Relaxed crystal structures

Co2GeS4 (I-42m), relaxed in r2SCAN:
{"group": "I-42m", "cell": {"a": 5.285, "c": 10.109}, "sites": [["Co", "4d", 0, 0.5, 0.25], ["Ge", "2a", 0, 0, 0], ["S", "8i", 0.2482, 0.2482, 0.1242]]}

CoGeS3 (P42/mnm), relaxed in r2SCAN:
{"group": "P4_2/mnm", "cell": {"a": 5.257, "c": 15.971}, "sites": [["Co", "4d", 0, 0.5, 0.25], ["Ge", "4e", 0, 0, 0.0909], ["S", "8j", 0.2501, 0.2501, 0.1694], ["S", "4g", 0.2277, 0.7723, 0]]}

Co2GeS4 (Pnma), relaxed in r2SCAN:
{"group": "Pnma", "cell": {"a": 11.79, "b": 6.923, "c": 5.654}, "sites": [["Co", "4a", 0, 0, 0], ["Co", "4c", 0.229, 0.25, 0.4989], ["Ge", "4c", 0.4147, 0.25, 0.068], ["S", "4c", 0.4085, 0.25, 0.6722], ["S", "4c", 0.58, 0.25, 0.2641], ["S", "8d", 0.3389, -0.0041, 0.2519]]}

Co2GeS4 (I-4), relaxed in r2SCAN:
{"group": "I-4", "cell": {"a": 5.149, "c": 10.451}, "sites": [["Ge", "2a", 0, 0, 0], ["Co", "2b", 0, 0, 0.5], ["Co", "2c", 0, 0.5, 0.25], ["S", "8g", 0.2534, 0.2425, 0.1282]]}

Co2GeS4 (Pmn21), relaxed in r2SCAN:
{"group": "Pmn2_1", "cell": {"a": 7.477, "b": 6.319, "c": 6.04}, "sites": [["Co", "4b", 0.2551, 0.3305, 0], ["Ge", "2a", 0, 0.1747, 0.5027], ["S", "2a", 0, 0.1797, 0.8745], ["S", "2a", 0, 0.8415, 0.3738], ["S", "4b", 0.248, 0.3311, 0.3782]]}

CoGeS3 (Cc), relaxed in r2SCAN:
{"group": "Cc", "cell": {"a": 6.29, "b": 11.233, "c": 6.244, "beta": 106.03}, "sites": [["Ge", "4a", 0, 0.0856, 0], ["Co", "4a", -0.0272, 0.7504, -0.0168], ["S", "4a", 0.3553, 0.084, 0.1052], ["S", "4a", 0.3472, 0.4201, 0.1188], ["S", "4a", 0.3474, 0.7465, 0.1069]]}

CoGe2S4 (C2), relaxed in r2SCAN:
{"group": "C2", "cell": {"a": 7.592, "b": 9.136, "c": 5.671, "beta": 127.04}, "sites": [["Co", "2a", 0, 0, 0], ["Ge", "2a", 0, 0.5443, 0], ["Ge", "2b", 0, 0.2496, 0.5], ["S", "4c", 0.2107, 0.1141, 0.4377], ["S", "4c", 0.2174, 0.366, 0.9406]]}

CoGeS3 (C2221), relaxed in r2SCAN:
{"group": "C222_1", "cell": {"a": 14.889, "b": 5.424, "c": 5.218}, "sites": [["Co", "4a", 0.751, 0, 0], ["Ge", "4a", 0.0804, 0, 0], ["S", "4b", 0, 0.7493, 0.25], ["S", "8c", 0.8346, 0.2474, 0.2568]]}

CoGeS3 (I41/amd), relaxed in r2SCAN:
{"group": "I4_1/amd", "origin": 1, "cell": {"a": 7.4, "c": 32.339}, "sites": [["Co", "16g", 0.265, 0.265, 0], ["Ge", "8e", 0, 0, 0.0815], ["Ge", "8e", 0, 0, 0.1703], ["S", "16h", 0, 0.2479, 0.0358], ["S", "16h", 0, 0.2526, 0.5381], ["S", "16h", 0, 0.2306, 0.8739]]}

Co2Ge3S8 (P-4), relaxed in r2SCAN:
{"group": "P-4", "cell": {"a": 5.36, "c": 9.747}, "sites": [["Co", "1a", 0, 0, 0], ["Co", "1c", 0.5, 0.5, 0], ["Ge", "1b", 0, 0, 0.5], ["Ge", "2g", 0, 0.5, 0.7434], ["S", "4h", 0.2578, 0.247, 0.128], ["S", "4h", 0.7469, 0.2488, 0.3799]]}
